Relaxed structures from a DFT study of Mg on Zn's site next to interstitial O in InGaZnO4 (P2/m); Ga and Zn ordered in rows

They can include metastable forms, forms that only their symmetry keeps from distorting, and reference structures, such as a clean host or a free molecule. Many lattices were held, and may come from another functional. Learned potentials proposed many of the starting structures, and made any amorphous part.

A supercell with the defect (12 Ga, 12 In, 1 Mg, 49 O and 11 Zn atoms, charge +2), relaxed in r2SCAN:
85
Lattice="1.6403 4.7527 -8.5799 1.5974 -6.6892 -8.6074 -9.9304 5.6838 -0.0275" pbc="T T T"
O -0.184 -0.034 -16.91
O -4.993 2.8 -16.842
O -6.637 3.756 -14.913
Zn 0.004 -0.054 -14.74
Ga -5.018 2.796 -14.705
O -1.739 0.882 -14.595
O -6.636 5.636 -12.809
O 1.652 -2.963 -12.653
O 0.185 -0.146 -12.745
O -3.466 -0.011 -12.736
O -4.972 2.786 -12.719
O -1.703 2.856 -12.579
In -1.569 0.779 -12.171
In -5.11 0.855 -11.703
In 1.693 0.911 -11.654
In -6.655 3.747 -11.652
In -3.362 3.857 -11.671
In 0.001 -1.981 -11.634
In -0.034 3.746 -11.499
O -1.707 -0.978 -10.774
O -0.09 -3.856 -10.579
O -5.017 4.757 -10.64
O -6.622 7.563 -10.647
O -5.031 -1 -10.532
O 1.65 -1.002 -10.5
O -6.635 1.848 -10.501
O 0.153 1.845 -10.532
O -1.727 4.756 -10.466
O -3.592 1.972 -10.323
O -2.17 1.741 -10.192
O -1.861 1.122 -8.855
Zn -1.735 -1.037 -8.813
Zn -5.019 4.795 -8.667
Zn -6.624 7.585 -8.677
Zn -0.066 -3.804 -8.605
Ga -5.057 -1.024 -8.599
Ga -6.712 1.853 -8.555
Ga 0.055 1.922 -8.633
Ga -8.315 4.707 -8.593
Ga -1.714 4.739 -8.528
O -3.415 -2 -8.353
O -6.685 3.747 -8.37
O -0.077 3.775 -8.408
O -8.316 6.597 -8.36
O -0.043 -1.839 -8.306
O -5.131 0.837 -8.309
O -8.306 0.917 -8.288
Mg -3.591 1.979 -8.306
O -3.349 3.877 -8.197
O -4.886 6.729 -8.175
O -0.216 1.787 -6.604
O -1.68 -0.833 -6.458
O -8.367 4.7 -6.48
O 0.024 -3.75 -6.382
O -5.051 -1.041 -6.398
O -6.719 1.858 -6.434
O -3.255 1.891 -6.357
O -1.666 4.69 -6.442
O -4.939 4.801 -6.251
O -6.62 7.612 -6.281
Ga -8.319 0.909 -6.162
Zn -3.335 -1.899 -6.065
Ga -0.055 -1.866 -6.146
Zn -6.657 3.803 -6.081
Ga -3.31 3.848 -6.093
Zn -8.343 6.629 -6.101
Ga -4.989 6.68 -6.122
Zn -5.055 0.888 -6.043
Zn 0.001 3.744 -6.021
Ga -1.705 0.94 -5.883
O -0.078 -1.896 -4.215
O -3.286 3.77 -4.184
O -1.673 0.911 -4.051
O -4.931 0.983 -4.097
O -6.631 3.818 -4.104
O -8.349 6.636 -4.115
In -6.643 1.893 -3.145
In -8.314 4.716 -3.1
In -4.981 4.75 -3.108
In -3.318 1.904 -3.007
In 0.002 1.883 -2.924
O -0.001 -0.04 -1.988
O -4.986 2.859 -1.988
Ga -4.98 2.853 -0.125
Zn -9.917 5.673 -0.038

A supercell with the defect (12 Ga, 12 In, 1 Mg, 49 O and 11 Zn atoms, charge +2), relaxed in HSE06:
85
Lattice="1.6403 4.7527 -8.5799 1.5974 -6.6892 -8.6074 -9.9304 5.6838 -0.0275" pbc="T T T"
O -0.193 -0.034 -16.917
O -4.991 2.808 -16.849
O -6.624 3.765 -14.898
Zn 0.003 -0.047 -14.732
Ga -5.014 2.801 -14.692
O -1.749 0.879 -14.588
O -6.642 5.64 -12.796
O 0.175 -0.132 -12.726
O -3.472 -0.014 -12.729
O -4.968 2.783 -12.703
O 1.652 -2.957 -12.648
O -1.704 2.847 -12.564
In -1.583 0.773 -12.184
In -5.112 0.856 -11.7
In -6.656 3.749 -11.651
In -3.358 3.853 -11.66
In 0.002 -1.981 -11.64
In 1.69 0.914 -11.641
In -0.032 3.745 -11.507
O -1.708 -0.992 -10.791
O -6.618 7.566 -10.655
O -0.088 -3.857 -10.597
O -5.016 4.753 -10.646
O -5.032 -0.996 -10.54
O 1.649 -1.002 -10.506
O -6.64 1.847 -10.512
O 0.183 1.876 -10.516
O -1.72 4.753 -10.468
O -3.557 1.968 -10.314
O -2.171 1.696 -10.197
O -1.876 1.138 -8.899
Zn -1.738 -1.054 -8.831
Zn -5.021 4.789 -8.669
Zn -6.624 7.591 -8.683
Zn -0.065 -3.805 -8.615
Ga -5.063 -1.022 -8.609
Ga 1.609 -0.978 -8.572
Ga -6.718 1.851 -8.566
Ga 0.067 1.938 -8.635
Ga -1.719 4.741 -8.531
O -3.428 -2.004 -8.365
O -6.697 3.739 -8.378
O -0.08 3.784 -8.391
O -8.319 6.592 -8.36
O -0.042 -1.838 -8.314
O -5.143 0.835 -8.316
O -8.303 0.923 -8.29
Mg -3.601 1.981 -8.297
O -3.345 3.88 -8.194
O -4.884 6.729 -8.179
O -0.222 1.785 -6.607
O -8.373 4.695 -6.477
O 0.03 -3.749 -6.375
O -5.057 -1.041 -6.39
O -1.673 -0.84 -6.437
O -6.722 1.855 -6.425
O -3.25 1.89 -6.354
O -1.677 4.697 -6.432
O -6.61 7.623 -6.274
O -4.935 4.805 -6.246
Zn -3.341 -1.898 -6.054
Ga -0.049 -1.869 -6.133
Ga -8.314 0.914 -6.149
Zn -6.66 3.8 -6.072
Ga -3.309 3.851 -6.085
Zn -8.339 6.626 -6.1
Ga -4.991 6.679 -6.122
Zn -5.059 0.887 -6.03
Zn -0.002 3.755 -6.024
Ga -1.701 0.934 -5.882
O -0.071 -1.898 -4.207
O -3.291 3.765 -4.183
O -1.678 0.912 -4.056
O -4.934 0.977 -4.079
O -6.631 3.815 -4.09
O -8.345 6.636 -4.109
In -6.645 1.889 -3.14
In -8.315 4.716 -3.099
In -4.985 4.746 -3.11
In -3.317 1.901 -3.008
In 0.002 1.885 -2.938
O -0.004 -0.032 -2.005
O -4.983 2.856 -1.991
Ga -4.986 2.85 -0.134
Zn -9.915 5.683 -0.052

A supercell with the defect (12 Ga, 12 In, 1 Mg, 49 O and 11 Zn atoms, charge +2), relaxed in PBEsol:
85
Lattice="1.6403 4.7527 -8.5799 1.5974 -6.6892 -8.6074 -9.9304 5.6838 -0.0275" pbc="T T T"
O -0.181 -0.032 -16.909
O -4.997 2.799 -16.842
O -6.639 3.755 -14.914
Zn 0.001 -0.051 -14.743
Ga -5.018 2.796 -14.703
O -1.74 0.885 -14.598
O 0.189 -0.148 -12.751
O -6.635 5.636 -12.807
O 1.653 -2.962 -12.657
O -3.465 -0.014 -12.737
O -4.97 2.785 -12.717
O -1.703 2.854 -12.583
In -1.567 0.775 -12.175
In -5.107 0.855 -11.699
In 1.692 0.913 -11.655
In -6.655 3.747 -11.653
In -3.363 3.858 -11.672
In 0.003 -1.982 -11.635
In -0.033 3.745 -11.503
O -1.705 -0.981 -10.775
O -0.086 -3.857 -10.578
O -5.018 4.756 -10.636
O -6.624 7.565 -10.644
O -5.03 -1.003 -10.534
O 1.647 -1 -10.502
O 0.149 1.847 -10.534
O -6.637 1.85 -10.504
O -1.724 4.754 -10.468
O -3.581 1.974 -10.325
O -2.165 1.739 -10.202
O -1.855 1.114 -8.86
Zn -1.735 -1.035 -8.816
Zn -5.019 4.793 -8.665
Zn -6.625 7.586 -8.677
Zn -0.066 -3.802 -8.607
Ga -5.06 -1.026 -8.6
Ga 1.613 -0.975 -8.568
Ga -6.717 1.853 -8.557
Ga 0.053 1.923 -8.634
Ga -1.714 4.74 -8.53
O -6.686 3.749 -8.367
O -0.073 3.776 -8.399
O -8.316 6.6 -8.355
O -3.413 -1.998 -8.349
O -0.046 -1.839 -8.302
O -5.138 0.834 -8.312
O -8.31 0.915 -8.286
Mg -3.591 1.978 -8.3
O -3.349 3.884 -8.193
O -4.89 6.727 -8.178
O -0.213 1.788 -6.597
O -1.685 -0.835 -6.459
O -8.365 4.701 -6.48
O 0.022 -3.751 -6.385
O -5.051 -1.038 -6.401
O -6.718 1.86 -6.435
O -1.664 4.694 -6.441
O -3.258 1.89 -6.347
O -4.943 4.8 -6.253
O -6.621 7.612 -6.284
Ga -8.318 0.91 -6.16
Zn -3.339 -1.898 -6.064
Ga -0.054 -1.866 -6.144
Zn -6.658 3.802 -6.079
Ga -3.308 3.852 -6.087
Zn -8.343 6.629 -6.1
Ga -4.99 6.678 -6.122
Zn -5.058 0.888 -6.041
Zn -0.001 3.745 -6.023
Ga -1.704 0.938 -5.881
O -0.077 -1.898 -4.213
O -3.286 3.771 -4.18
O -4.933 0.984 -4.097
O -6.63 3.815 -4.105
O -8.345 6.636 -4.117
O -1.672 0.911 -4.049
In -6.644 1.892 -3.139
In -8.312 4.716 -3.1
In -4.98 4.749 -3.107
In -3.317 1.903 -3.007
In 0.004 1.883 -2.929
O -0.001 -0.039 -1.987
O -4.986 2.857 -1.987
Ga -4.981 2.853 -0.123
Zn -9.917 5.675 -0.041

A supercell with the defect (12 Ga, 12 In, 1 Mg, 49 O and 11 Zn atoms, charge +2), relaxed in RPBE:
85
Lattice="1.6403 4.7527 -8.5799 1.5974 -6.6892 -8.6074 -9.9304 5.6838 -0.0275" pbc="T T T"
O -0.175 -0.042 -16.921
O -4.99 2.796 -16.844
O -6.646 3.75 -14.919
Zn 0.006 -0.06 -14.753
Ga -5.017 2.794 -14.707
O -1.73 0.887 -14.636
O 0.201 -0.164 -12.766
O -6.624 5.632 -12.814
O 1.657 -2.972 -12.653
O -3.446 0.003 -12.734
O -4.971 2.786 -12.724
O -1.701 2.86 -12.593
In -1.54 0.784 -12.152
In -5.105 0.855 -11.708
In 1.7 0.909 -11.67
In -6.653 3.746 -11.654
In -3.366 3.863 -11.69
In 0.007 -1.984 -11.625
In -0.036 3.743 -11.491
O -1.697 -0.967 -10.765
O -0.085 -3.859 -10.568
O 0.114 1.804 -10.56
O -5.017 4.761 -10.64
O -6.629 7.565 -10.647
O -5.028 -1.002 -10.537
O 1.653 -0.998 -10.504
O -6.631 1.85 -10.502
O -1.734 4.751 -10.474
O -3.627 1.987 -10.317
O -2.206 1.767 -10.188
Zn -1.736 -1.016 -8.8
O -1.873 1.109 -8.821
Zn -5.018 4.797 -8.671
Zn -6.628 7.581 -8.679
Zn -0.067 -3.801 -8.598
Ga -5.054 -1.025 -8.604
Ga -6.711 1.852 -8.559
Ga 0.033 1.901 -8.646
Ga -8.313 4.707 -8.599
Zn -8.281 10.416 -8.607
Ga -1.716 4.727 -8.537
O -6.68 3.75 -8.372
O -0.079 3.758 -8.436
O -8.323 6.6 -8.369
O -3.41 -1.992 -8.347
O -0.042 -1.836 -8.31
O -5.125 0.835 -8.316
O -8.308 0.912 -8.297
Mg -3.595 1.981 -8.29
O -3.353 3.875 -8.201
O -4.895 6.726 -8.181
O -0.219 1.785 -6.601
O -1.682 -0.825 -6.474
O -8.363 4.705 -6.471
O 0.024 -3.746 -6.378
O -5.05 -1.037 -6.388
O -6.718 1.863 -6.434
O -1.655 4.68 -6.443
O -3.263 1.894 -6.341
O -6.625 7.607 -6.277
Ga -8.318 0.908 -6.164
O -4.936 4.803 -6.24
Zn -3.328 -1.895 -6.068
Ga -0.054 -1.859 -6.144
Zn -6.652 3.807 -6.084
Ga -3.305 3.852 -6.08
Zn -8.353 6.638 -6.101
Ga -4.985 6.683 -6.118
Zn -5.055 0.892 -6.044
Zn 0.004 3.726 -6.015
Ga -1.71 0.942 -5.874
O -0.086 -1.895 -4.213
O -3.278 3.773 -4.172
O -4.926 0.998 -4.1
O -6.624 3.822 -4.108
O -8.351 6.638 -4.119
O -1.669 0.908 -4.042
In -6.638 1.899 -3.139
In -8.31 4.717 -3.106
In -4.972 4.756 -3.103
In -3.317 1.907 -2.995
In 0.006 1.878 -2.911
O 0.003 -0.051 -1.978
O -4.989 2.865 -1.975
Ga -4.979 2.854 -0.102
